Relaxed surfaces of CaY4Zn5 (P4/mmm)

Miller indices refer to the conventional cell with roughly a = 3.6 Å, c = 18.0 Å. A slab's termination, or an adsorbate's site, needn't be the most stable one. Unless it was free, the lattice is the bulk crystal's, which may come from another functional.

A (001) slab with Ca beyond the crystal's formula (Ca2Y4Zn5), relaxed in r2SCAN:
11
Lattice="3.5794 0 0 0 3.5794 0 0 0 33.229" pbc="T T F"
Ca 0 0 7.744
Zn 1.79 1.79 9.52
Y 0 0 11.297
Zn 1.79 1.79 13.073
Y 0 0 14.834
Zn 1.79 1.79 16.615
Y 0 0 18.395
Zn 1.79 1.79 20.156
Y 0 0 21.932
Zn 1.79 1.79 23.709
Ca 0 0 25.485

A (001) slab with Ca2Y2Zn3 beyond the crystal's formula (Ca3Y6Zn8), relaxed in r2SCAN:
17
Lattice="3.5794 0 0 0 3.5794 0 0 0 43.8755" pbc="T T F"
Ca 0 0 7.684
Zn 1.79 1.79 9.464
Y 0 0 11.235
Zn 1.79 1.79 13.001
Y 0 0 14.768
Zn 1.79 1.79 16.543
Y 0 0 18.306
Zn 1.79 1.79 19.985
Ca 0 0 21.938
Zn 1.79 1.79 23.891
Y 0 0 25.569
Zn 1.79 1.79 27.332
Y 0 0 29.108
Zn 1.79 1.79 30.874
Y 0 0 32.641
Zn 1.79 1.79 34.411
Ca 0 0 36.191

A (001) slab with Ca2Zn beyond the crystal's formula (Ca3Y4Zn6), relaxed in r2SCAN:
13
Lattice="3.5794 0 0 0 3.5794 0 0 0 36.7777" pbc="T T F"
Ca 0 0 7.67
Zn 1.79 1.79 9.448
Y 0 0 11.223
Zn 1.79 1.79 12.996
Y 0 0 14.76
Zn 1.79 1.79 16.443
Ca 0 0 18.389
Zn 1.79 1.79 20.335
Y 0 0 22.018
Zn 1.79 1.79 23.782
Y 0 0 25.555
Zn 1.79 1.79 27.33
Ca 0 0 29.108

A (001) slab with Ca3Y2Zn4 beyond the crystal's formula (Ca4Y6Zn9), relaxed in r2SCAN:
19
Lattice="3.5794 0 0 0 3.5794 0 0 0 47.6093" pbc="T T F"
Ca 0 0 7.636
Zn 1.79 1.79 9.436
Y 0 0 11.203
Zn 1.79 1.79 12.879
Ca 0 0 14.836
Zn 1.79 1.79 16.789
Y 0 0 18.473
Zn 1.79 1.79 20.244
Y 0 0 22.023
Zn 1.79 1.79 23.805
Y 0 0 25.586
Zn 1.79 1.79 27.365
Y 0 0 29.136
Zn 1.79 1.79 30.82
Ca 0 0 32.773
Zn 1.79 1.79 34.73
Y 0 0 36.406
Zn 1.79 1.79 38.174
Ca 0 0 39.973

A (001) slab with Ca3Zn2 beyond the crystal's formula (Ca4Y4Zn7), relaxed in r2SCAN:
15
Lattice="3.5794 0 0 0 3.5794 0 0 0 40.5116" pbc="T T F"
Ca 0 0 7.677
Zn 1.79 1.79 9.396
Ca 0 0 11.325
Zn 1.79 1.79 13.242
Y 0 0 14.929
Zn 1.79 1.79 16.714
Y 0 0 18.48
Zn 1.79 1.79 20.256
Y 0 0 22.032
Zn 1.79 1.79 23.798
Y 0 0 25.582
Zn 1.79 1.79 27.27
Ca 0 0 29.187
Zn 1.79 1.79 31.116
Ca 0 0 32.835
